Relaxed point defects in Mo4N3 (Imm2)

Each is one defect in a periodic cell, named by the atoms that it adds and removes. Nearby atoms may have rearranged, and its site needn't be the most stable one. Unless it was free, the lattice is the bulk crystal's, which may come from another functional.

One Mo vacancy (Mo47N36), relaxed in r2SCAN:
83
Lattice="0 -7.0982 -7.4926 8.5649 7.0982 0 17.1298 14.1965 14.9853" pbc="T T T"
Mo 1.402 -4.998 -6.205
Mo 5.722 0 -4.908
N 2.854 -2.127 -4.6
N 5.724 -2.133 -4.61
N 8.565 2.133 -4.607
Mo 1.424 -3.549 -3.748
N 4.29 0 -3.295
N 7.163 0 -3.323
Mo 2.861 -1.459 -2.456
Mo 5.721 -1.441 -2.465
Mo 5.721 1.441 -2.465
Mo 8.565 1.445 -2.46
Mo 7.137 3.559 -1.129
Mo 9.993 3.559 -1.129
N 4.268 1.417 -0.855
N 7.134 1.416 -0.853
N 9.995 1.416 -0.853
N 10.036 5.665 -0.876
N 12.833 5.681 -0.855
Mo 2.793 0 -0.05
Mo 5.688 0 -0.003
N 5.703 3.556 0.46
N 8.565 3.574 0.471
N 11.427 3.556 0.46
Mo 4.274 2.113 1.283
Mo 7.136 2.097 1.293
Mo 9.993 2.097 1.293
Mo 7.163 4.998 1.288
Mo 9.967 4.998 1.288
Mo 12.839 4.985 1.283
Mo 8.565 7.098 2.532
Mo 11.408 7.098 2.585
Mo 14.276 7.098 2.613
N 8.565 4.965 2.886
N 11.406 4.966 2.882
N 14.275 4.971 2.892
N 11.406 9.231 2.882
N 14.275 9.225 2.892
N 17.13 9.22 2.909
Mo 4.282 3.549 3.746
Mo 7.141 3.549 3.745
Mo 9.989 3.549 3.745
N 9.967 7.098 4.17
N 12.839 7.098 4.198
N 15.72 7.098 4.239
Mo 14.269 5.639 5.036
Mo 8.565 5.653 5.033
Mo 11.409 5.657 5.028
Mo 11.409 8.54 5.028
Mo 14.269 8.557 5.036
Mo 17.13 8.514 5.11
Mo 12.847 10.647 6.36
Mo 15.702 10.637 6.363
Mo 18.558 10.637 6.363
N 12.862 8.515 6.638
N 15.659 8.531 6.617
N 18.601 8.531 6.617
N 15.699 12.781 6.639
N 18.56 12.781 6.639
N 21.427 12.779 6.638
Mo 14.337 7.098 7.443
Mo 11.442 7.098 7.49
Mo 17.13 14.196 7.495
N 14.268 10.64 7.953
N 17.13 10.623 7.964
N 19.991 10.64 7.953
Mo 12.856 9.211 8.776
Mo 15.728 9.198 8.78
Mo 15.701 12.1 8.786
Mo 18.558 12.1 8.786
Mo 21.421 12.084 8.776
Mo 17.13 14.196 10.121
Mo 19.983 14.196 10.106
N 17.13 12.075 10.402
N 19.984 16.324 10.385
N 22.854 16.329 10.375
Mo 12.847 10.647 11.239
Mo 15.705 10.648 11.237
N 18.54 14.196 11.731
Mo 19.99 15.656 12.529
Mo 17.13 12.78 12.603
Mo 21.412 17.746 13.853
N 24.224 19.862 14.109
